Relaxed point defects in La3YO6 (R-3)

Each is one defect in a periodic cell, named by the atoms that it adds and removes. Nearby atoms may have rearranged, and its site needn't be the most stable one. Unless it was free, the lattice is the bulk crystal's, which may come from another functional.

One interstitial As atom (AsLa18O36Y6, charge -3), loosely relaxed in r2SCAN:
61
Lattice="5.0726 -8.7861 0 -5.0726 -8.7861 0 0 0 -11.7856" pbc="T T T"
O 1.806 -12.118 -11.107
O -1.291 -13.269 -10.97
O -0.859 -9.86 -10.894
O 0.797 -1.744 -10.725
O 3.238 -8.617 -10.522
O -4.039 -7.474 -10.382
La -2.586 -5.605 -10.358
La 0.918 -8.195 -10.287
La 1.567 -3.871 -10.284
Y -0.095 -11.773 -9.835
La 3.298 -11.029 -9.531
O -0.651 -4.401 -9.516
O -1.142 -7.236 -9.264
La -2.674 -9.142 -9.206
O 1.833 -6.189 -9.196
La -0.911 -15.582 -9.019
O 0.681 -13.738 -8.799
O 1.115 -10.044 -8.825
O -1.988 -11.429 -8.645
Y 0.036 -5.841 -7.884
As -0.241 -0.932 -7.689
O 2.523 -11.86 -7.367
O -2.56 -8.874 -6.784
O -0.596 -15.414 -6.693
La 1.692 -9.812 -6.468
O 0.868 -7.442 -6.486
La 1.189 -13.726 -6.437
O 1.145 -4.408 -6.449
La -2.484 -11.211 -6.327
O -1.547 -5.565 -6.338
Y -4.848 -8.462 -5.469
La -0.886 -3.372 -5.517
O -1.028 -12.916 -5.352
La 2.581 -6.069 -5.4
O -0.403 -10.032 -5.321
La -1.261 -7.738 -5.317
O 1.928 -11.89 -4.79
O 3.202 -8.471 -4.699
O -3.544 -6.881 -4.684
O 0.888 -1.714 -4.609
Y -0.007 -11.647 -3.847
O 1.992 -6.128 -3.087
O -0.668 -4.025 -3.108
O -1.165 -7.489 -2.964
O 0.607 -13.335 -2.395
O -1.751 -11.473 -2.397
La 2.52 -8.451 -2.432
La -3.475 -6.756 -2.401
La 0.961 -2.375 -2.358
O 1.008 -10.289 -2.316
Y 0.029 -5.853 -1.945
La 2.503 -12.075 -1.629
O -0.665 -15.978 -1.522
O 3.953 -10.187 -1.509
O -3.372 -8.988 -1.516
La -1.534 -13.742 -1.416
La -1.007 -9.371 -1.368
O -1.985 -5.589 -0.871
O 0.754 -7.693 -0.811
O 1.246 -4.334 -0.814
Y 5.029 -8.825 -0.025

One interstitial As atom (AsLa18O36Y6, charge -1), loosely relaxed in r2SCAN:
61
Lattice="5.0726 -8.7861 0 -5.0726 -8.7861 0 0 0 -11.7856" pbc="T T T"
O -1.221 -13.13 -11.104
O 2.068 -11.927 -10.928
O -0.807 -9.81 -10.914
O 3.26 -8.616 -10.76
O -3.905 -7.397 -10.482
La 1.542 -3.798 -10.355
La 0.969 -8.22 -10.313
La -2.421 -5.498 -10.294
O 0.687 -1.58 -10.348
Y 0.032 -11.651 -9.855
La -0.945 -15.103 -9.806
O 1.66 -6.05 -9.565
La 3.566 -10.684 -9.319
O -0.619 -4.181 -9.26
La -2.636 -9.081 -9.194
O -1.086 -7.269 -9.224
O 0.827 -13.572 -8.87
O -1.981 -11.437 -8.727
O 1.251 -10.168 -8.673
Y 0.086 -5.883 -7.89
As 3.875 -7.987 -7.564
O -1.235 -14.845 -7.463
O 3.904 -10.549 -6.887
O -2.97 -9.219 -6.823
La 0.9 -14.091 -6.523
O -1.754 -5.697 -6.527
La -2.407 -11.538 -6.394
La 1.638 -9.74 -6.356
O 0.658 -7.496 -6.36
O 1.108 -4.585 -6.385
Y 0.143 -0.25 -5.505
O 1.729 -12.094 -5.437
O -0.583 -10.142 -5.364
La -1.496 -7.906 -5.424
La 2.531 -6.294 -5.359
La -0.962 -3.679 -5.417
O -1.033 -13.181 -5.214
O -3.885 -7.196 -4.796
O 0.896 -2.151 -4.746
O 3.182 -8.655 -4.499
Y 0.082 -11.731 -3.934
O -1.22 -7.46 -3.101
O -0.795 -4.066 -3.082
O 1.993 -6.166 -3.033
O 0.722 -13.327 -2.458
O -1.682 -11.485 -2.501
La -3.481 -6.754 -2.47
La 0.987 -2.448 -2.459
O 1.094 -10.347 -2.427
La 2.588 -8.466 -2.283
Y -0.007 -5.895 -1.955
La -1.528 -13.695 -1.588
O -3.32 -9.061 -1.588
O 4.095 -10.227 -1.51
La -0.967 -9.395 -1.456
O -0.579 -15.896 -1.415
La 2.545 -12.046 -1.447
O 1.229 -4.275 -0.873
O 0.694 -7.732 -0.829
O -1.976 -5.584 -0.836
Y -4.973 -8.83 -0.08

One interstitial As atom (AsLa18O36Y6, charge +1), loosely relaxed in r2SCAN:
61
Lattice="5.0726 -8.7861 0 -5.0726 -8.7861 0 0 0 -11.7856" pbc="T T T"
O -1.21 -13.241 -10.99
O 1.957 -12.016 -10.952
O -0.817 -9.798 -10.779
O 3.065 -8.475 -10.55
O -4.137 -7.44 -10.35
La -2.575 -5.574 -10.356
La 1.512 -3.936 -10.398
O 0.556 -1.659 -10.392
Y -0.048 -11.739 -9.822
La 0.659 -8.211 -9.715
La -1.028 -15.154 -9.367
La 3.487 -10.851 -9.398
O -0.737 -4.245 -9.356
La -2.726 -9.183 -9.33
O -1.314 -7.187 -9.072
O 1.678 -6.01 -9.128
O 0.732 -13.592 -8.727
O -2.087 -11.505 -8.736
O 1.214 -10.233 -8.643
Y -0.101 -5.701 -7.771
O -0.741 -15.673 -7.074
O 3.878 -10.418 -7.116
O -3.025 -9.107 -7.03
O 0.639 -7.52 -6.587
La 0.961 -14.049 -6.393
La -2.487 -11.412 -6.398
La 1.557 -9.778 -6.393
O -1.741 -5.568 -6.282
O 1.048 -4.466 -6.309
Y -5.017 -8.793 -6.039
La 2.505 -6.2 -5.468
O -0.655 -10.12 -5.392
La -1.505 -7.89 -5.42
O -1.074 -13.124 -5.318
O 1.752 -11.937 -5.348
La -0.963 -3.468 -5.327
O 3.11 -8.518 -5.066
O -3.805 -7.231 -4.843
O 0.77 -1.817 -4.796
Y 0.037 -11.693 -3.914
O -0.699 -4.028 -3.065
O -1.095 -7.521 -3.041
O 2.055 -6.322 -3.044
La 2.902 -8.68 -2.817
O 0.772 -13.314 -2.514
O 1.169 -10.268 -2.513
La -3.399 -6.774 -2.531
La 1.104 -2.357 -2.506
O -1.608 -11.431 -2.411
Y 0.047 -5.833 -1.989
O -0.426 -16.003 -1.609
La -1.435 -13.73 -1.508
La 2.555 -12.056 -1.454
O 4.159 -10.238 -1.544
La -0.845 -9.357 -1.355
O -3.201 -9.053 -1.385
O -1.965 -5.566 -0.88
O 1.315 -4.242 -0.948
As 2.397 -7.438 -0.26
O 0.507 -7.47 -0.237
Y -4.985 -8.828 -0.115

One interstitial As atom (AsLa18O36Y6, charge +3), loosely relaxed in r2SCAN:
61
Lattice="5.0726 -8.7861 0 -5.0726 -8.7861 0 0 0 -11.7856" pbc="T T T"
O 1.801 -12.093 -11.068
O -1.276 -13.329 -10.977
O -0.846 -9.786 -10.907
O 3.247 -8.377 -10.483
La 1.643 -3.907 -10.455
La 0.836 -8.018 -10.397
O -3.996 -7.409 -10.263
La -2.627 -5.547 -10.324
La 3.084 -10.599 -9.922
Y -0.123 -11.73 -9.839
O 0.504 -1.582 -9.75
O 1.669 -5.957 -9.355
La -1.006 -15.232 -9.253
O -1.1 -7.054 -9.298
La -2.458 -9.042 -9.213
O -0.574 -3.807 -8.885
O 1.158 -10.052 -8.842
O 0.722 -13.568 -8.722
O -2.017 -11.467 -8.715
As 0.267 -2.398 -8.115
Y 0.052 -5.855 -7.752
O 3.948 -10.315 -7.449
O -0.736 -15.731 -6.981
O -3 -9.062 -6.953
La 1.572 -9.732 -6.467
O 0.722 -7.516 -6.465
La 1.006 -14.062 -6.4
O -1.685 -5.652 -6.363
La -2.415 -11.432 -6.31
O 1.122 -4.556 -6.285
Y -4.987 -8.74 -5.83
O -0.997 -13.148 -5.357
O 1.823 -11.936 -5.417
O -0.541 -10.108 -5.419
La -1.471 -7.89 -5.365
La 2.574 -6.255 -5.35
La -0.936 -3.627 -5.271
O 3.115 -8.658 -4.815
O -3.796 -7.221 -4.779
O 0.726 -1.901 -4.802
Y 0.079 -11.726 -3.955
O -1.211 -7.513 -3.055
O 2.041 -6.231 -3.05
O -0.739 -4.046 -3.046
O 0.694 -13.4 -2.557
O -1.73 -11.509 -2.569
O 1.123 -10.39 -2.463
La 2.587 -8.528 -2.45
La -3.473 -6.829 -2.481
La 0.987 -2.351 -2.454
Y 0.033 -5.927 -1.97
La -1.499 -13.764 -1.561
O -0.598 -16.02 -1.486
La 2.512 -12.163 -1.541
La -0.942 -9.446 -1.474
O -3.334 -9.103 -1.368
O 4.014 -10.297 -1.086
O 0.779 -7.776 -0.886
O 1.266 -4.285 -0.89
O -1.963 -5.65 -0.805
Y 0.042 -17.461 -0.008

One interstitial As atom (AsLa18O36Y6, charge +5), loosely relaxed in r2SCAN:
61
Lattice="5.0726 -8.7861 0 -5.0726 -8.7861 0 0 0 -11.7856" pbc="T T T"
Y -5.07 -8.785 -11.693
O -1.334 -13.183 -11.03
O 1.935 -12.136 -11.03
O -0.602 -9.829 -11.03
La 1.076 -8.14 -10.34
La -2.515 -5.645 -10.339
La 1.436 -3.784 -10.341
Y 0 -11.719 -9.938
O 3.608 -8.512 -9.74
O -4.104 -7.65 -9.725
O 0.503 -1.402 -9.734
La -1.075 -14.859 -9.419
La 3.263 -11.063 -9.435
La -2.186 -9.217 -9.425
O -0.928 -7.288 -9.364
O 1.698 -5.944 -9.36
O -0.776 -4.34 -9.359
O 0.798 -13.529 -8.778
O -1.97 -11.502 -8.779
O 1.173 -10.123 -8.781
As 0.002 -17.566 -8.488
Y 0 -5.859 -7.844
O -0.457 -16.131 -7.42
O 4.059 -9.902 -7.429
O -3.598 -9.108 -7.424
La 1.036 -14.055 -6.472
La -2.547 -11.439 -6.478
La 1.514 -9.65 -6.476
O 0.671 -7.456 -6.393
O -1.719 -5.647 -6.395
O 1.048 -4.483 -6.387
O -1.063 -13.163 -5.564
O 1.788 -11.91 -5.554
O -0.721 -10.076 -5.565
Y 0.002 -0.002 -5.571
La -1.465 -7.816 -5.284
La 2.426 -6.157 -5.278
La -0.957 -3.619 -5.28
O 3.068 -8.481 -4.78
O -3.799 -7.205 -4.778
O 0.735 -1.897 -4.778
Y 0.002 -11.714 -4.062
O -1.225 -7.447 -3.041
O 1.99 -6.123 -3.039
O -0.76 -4.002 -3.038
O 0.643 -13.358 -2.619
O -1.746 -11.451 -2.622
O 1.105 -10.339 -2.617
La 2.562 -8.459 -2.412
La -3.536 -6.774 -2.41
La 0.977 -2.334 -2.405
Y 0.002 -5.86 -1.894
La -1.553 -13.654 -1.527
La 2.459 -12.101 -1.526
La -0.898 -9.402 -1.53
O -0.635 -15.924 -1.175
O 3.96 -10.164 -1.165
O -3.319 -9.058 -1.165
O 0.857 -7.738 -0.836
O -2.05 -5.663 -0.835
O 1.201 -4.182 -0.836

One interstitial As atom (AsLa18O36Y6, charge -2, atomic moments summing to 0.7 μB), loosely relaxed in r2SCAN:
61
Lattice="5.0726 -8.7861 0 -5.0726 -8.7861 0 0 0 -11.7856" pbc="T T T"
O 1.836 -12.087 -11.095
O -1.268 -13.38 -10.879
O -0.846 -9.85 -10.911
O 0.834 -1.697 -10.76
O 3.281 -8.559 -10.426
La -2.553 -5.585 -10.364
La 0.923 -8.163 -10.283
O -4.04 -7.442 -10.349
La 1.544 -3.85 -10.27
Y -0.082 -11.751 -9.844
La 3.291 -10.959 -9.579
O -0.664 -4.378 -9.53
La -2.635 -9.147 -9.29
O -1.127 -7.242 -9.259
O 1.794 -6.146 -9.19
La -0.933 -15.374 -9.141
O 0.751 -13.626 -8.759
O 1.136 -10.047 -8.833
O -1.95 -11.42 -8.645
Y 0.008 -5.818 -7.865
As -0.007 -1.31 -7.636
O 2.792 -11.649 -7.343
O -0.599 -15.506 -6.8
O -2.795 -8.864 -6.797
O 0.804 -7.463 -6.486
La 1.163 -13.777 -6.414
La 1.645 -9.818 -6.442
O 1.142 -4.462 -6.388
La -2.494 -11.266 -6.33
O -1.596 -5.58 -6.333
Y -4.858 -8.495 -5.513
O -1.026 -12.986 -5.362
O -0.476 -10.066 -5.373
La 2.577 -6.116 -5.422
La -0.869 -3.408 -5.422
La -1.331 -7.771 -5.344
O 1.858 -11.957 -4.872
O 3.17 -8.544 -4.774
O -3.618 -6.907 -4.693
O 0.89 -1.703 -4.529
Y -0.039 -11.678 -3.85
O 2.005 -6.133 -3.099
O -1.163 -7.465 -3.011
O -0.687 -3.998 -3.042
La 2.522 -8.451 -2.46
O 0.596 -13.323 -2.379
O -1.748 -11.47 -2.365
O 1.012 -10.283 -2.384
La -3.476 -6.739 -2.404
La 0.965 -2.346 -2.3
Y 0.038 -5.851 -1.946
La 2.494 -12.065 -1.612
O -0.671 -15.965 -1.526
O 3.924 -10.156 -1.456
O -3.356 -8.943 -1.492
La -1.543 -13.749 -1.399
La -0.991 -9.352 -1.398
O -1.977 -5.589 -0.871
O 0.773 -7.705 -0.818
O 1.261 -4.347 -0.788
Y 5.029 -8.771 -0.025

One interstitial As atom (AsLa18O36Y6, atomic moments summing to 0.7 μB), loosely relaxed in r2SCAN:
61
Lattice="5.0726 -8.7861 0 -5.0726 -8.7861 0 0 0 -11.7856" pbc="T T T"
Y -0.019 -0.04 -11.778
O -1.191 -13.315 -11.009
O 2.022 -12.041 -10.943
O -0.675 -9.849 -10.835
O -3.975 -7.45 -10.4
La -2.439 -5.619 -10.417
La 1.552 -4 -10.402
O 0.663 -1.73 -10.414
O 3.418 -8.64 -10.127
Y 0.018 -11.811 -9.843
La 0.87 -8.289 -9.762
La -0.945 -15.252 -9.359
La -2.613 -9.22 -9.378
O -0.641 -4.321 -9.368
La 3.559 -10.889 -9.328
O -1.172 -7.278 -9.09
O 1.771 -6.071 -9.042
O -2.018 -11.544 -8.76
O 0.835 -13.647 -8.744
O 1.231 -10.308 -8.604
Y -0.065 -5.776 -7.783
O -0.684 -15.676 -7.053
O -3.03 -9.109 -7.07
O 3.893 -10.454 -7.04
O 0.657 -7.542 -6.52
La 0.991 -14.044 -6.402
La -2.49 -11.407 -6.436
La 1.562 -9.788 -6.369
O -1.723 -5.592 -6.295
O 1.055 -4.465 -6.334
Y -5.003 -8.797 -6.035
La 2.522 -6.206 -5.515
O -1.068 -13.1 -5.372
O -0.666 -10.119 -5.415
La -1.519 -7.894 -5.413
O 1.75 -11.944 -5.331
La -0.941 -3.477 -5.349
O 3.133 -8.528 -5.028
O -3.815 -7.238 -4.814
O 0.798 -1.811 -4.792
Y -0.007 -11.685 -3.925
O 1.984 -6.216 -3.189
O -1.161 -7.469 -3.066
O -0.771 -3.908 -3.073
La 2.861 -8.618 -2.785
O 1.128 -10.233 -2.569
O 0.666 -13.321 -2.532
La -3.493 -6.784 -2.487
La 1.07 -2.276 -2.465
O -1.643 -11.385 -2.422
Y -0.043 -5.735 -2.07
O -0.591 -16.018 -1.527
La -1.525 -13.728 -1.534
La 2.483 -12.018 -1.461
O 4.083 -10.19 -1.502
La -0.856 -9.292 -1.364
O -3.24 -9.003 -1.351
O -2.087 -5.494 -0.983
O 1.265 -4.171 -0.984
As 1.923 -7.293 -0.376
O 0.069 -7.138 -0.215

One interstitial As atom (AsLa18O36Y6, charge +2, atomic moments summing to 0.7 μB), loosely relaxed in r2SCAN:
61
Lattice="5.0726 -8.7861 0 -5.0726 -8.7861 0 0 0 -11.7856" pbc="T T T"
O -1.209 -13.294 -10.996
O 1.964 -12.032 -10.941
O -0.829 -9.818 -10.794
O 3.023 -8.407 -10.741
La -2.576 -5.585 -10.36
La 1.523 -3.927 -10.397
O 0.537 -1.654 -10.398
O -4.158 -7.448 -10.317
Y -0.049 -11.764 -9.832
La 0.636 -8.288 -9.712
La 3.508 -10.898 -9.381
O -0.729 -4.261 -9.353
La -0.981 -15.151 -9.278
La -2.746 -9.195 -9.303
O 1.68 -6.075 -9.222
O -1.3 -7.216 -9.104
O 0.725 -13.6 -8.705
O -2.087 -11.519 -8.75
O 1.232 -10.258 -8.646
Y -0.072 -5.734 -7.789
O 3.891 -10.408 -7.102
O -0.742 -15.69 -7.022
O -3.022 -9.109 -7.009
O 0.678 -7.535 -6.606
La 0.99 -14.053 -6.359
La -2.465 -11.422 -6.398
La 1.588 -9.775 -6.381
O -1.712 -5.582 -6.303
O 1.078 -4.486 -6.346
Y -5.001 -8.806 -5.978
La 2.518 -6.197 -5.451
O -0.626 -10.115 -5.405
La -1.482 -7.894 -5.42
La -0.939 -3.478 -5.354
O -1.057 -13.126 -5.304
O 1.773 -11.943 -5.343
O 3.133 -8.549 -4.951
O -3.779 -7.227 -4.827
O 0.806 -1.85 -4.801
Y 0.05 -11.672 -3.931
O 2.036 -6.269 -3.063
O -0.714 -4.004 -3.072
O -1.105 -7.514 -3.043
La 2.783 -8.596 -2.74
O 0.767 -13.302 -2.523
O 1.132 -10.261 -2.466
La -3.42 -6.773 -2.523
La 1.056 -2.34 -2.511
O -1.635 -11.415 -2.442
Y 0.013 -5.803 -2.032
O -0.48 -15.984 -1.578
La -1.428 -13.664 -1.571
La 2.547 -12.051 -1.452
O 4.099 -10.189 -1.539
La -0.902 -9.38 -1.379
O -3.237 -9.041 -1.413
O -1.956 -5.582 -0.874
O 1.315 -4.264 -0.947
O 0.629 -7.573 -0.335
Y -4.985 -8.815 -0.117
As 2.367 -7.18 -0.138

One interstitial As atom (AsLa18O36Y6, charge +4, atomic moments summing to 0.9 μB), loosely relaxed in r2SCAN:
61
Lattice="5.0726 -8.7861 0 -5.0726 -8.7861 0 0 0 -11.7856" pbc="T T T"
Y 0 -0.001 -11.749
O -1.275 -13.231 -11
O 1.953 -12.062 -10.997
O -0.668 -9.858 -11.005
La 1.01 -8.151 -10.332
La -2.495 -5.585 -10.325
La 1.477 -3.836 -10.332
O 3.382 -8.515 -10.195
O 0.608 -1.594 -10.18
O -4.007 -7.48 -10.133
Y 0.004 -11.719 -9.863
La -1.021 -15.022 -9.537
La 3.372 -10.933 -9.537
La -2.349 -9.197 -9.54
O -1.015 -7.28 -9.301
O 1.733 -6.022 -9.294
O -0.729 -4.276 -9.299
O 0.745 -13.575 -8.745
O -1.983 -11.439 -8.745
O 1.237 -10.141 -8.743
As -5.061 -8.779 -8.137
Y -0.002 -5.861 -7.848
O -0.52 -16.112 -7.241
O 4.079 -9.967 -7.24
O -3.54 -9.057 -7.24
La 1.027 -14.027 -6.459
La -2.518 -11.447 -6.459
La 1.495 -9.667 -6.457
O 0.665 -7.46 -6.368
O -1.723 -5.637 -6.375
O 1.054 -4.483 -6.367
O -1.059 -13.157 -5.53
O 1.78 -11.909 -5.524
O -0.716 -10.081 -5.531
La -1.477 -7.811 -5.293
La 2.428 -6.165 -5.286
La -0.951 -3.61 -5.288
Y 0 -0.003 -5.322
O 3.036 -8.494 -4.721
O -3.8 -7.168 -4.722
O 0.766 -1.915 -4.721
Y 0.003 -11.715 -4.025
O -1.207 -7.447 -3.063
O 1.984 -6.105 -3.058
O -0.773 -4.017 -3.057
O 0.658 -13.335 -2.594
O -1.734 -11.472 -2.6
O 1.083 -10.336 -2.595
La 2.535 -8.441 -2.368
La -3.506 -6.756 -2.371
La 0.976 -2.366 -2.366
Y 0.001 -5.86 -1.909
La -1.534 -13.672 -1.526
La 2.467 -12.072 -1.523
La -0.924 -9.407 -1.531
O -0.64 -15.919 -1.315
O 3.97 -10.171 -1.321
O -3.312 -9.046 -1.308
O 0.792 -7.732 -0.844
O -2.017 -5.613 -0.836
O 1.228 -4.236 -0.843
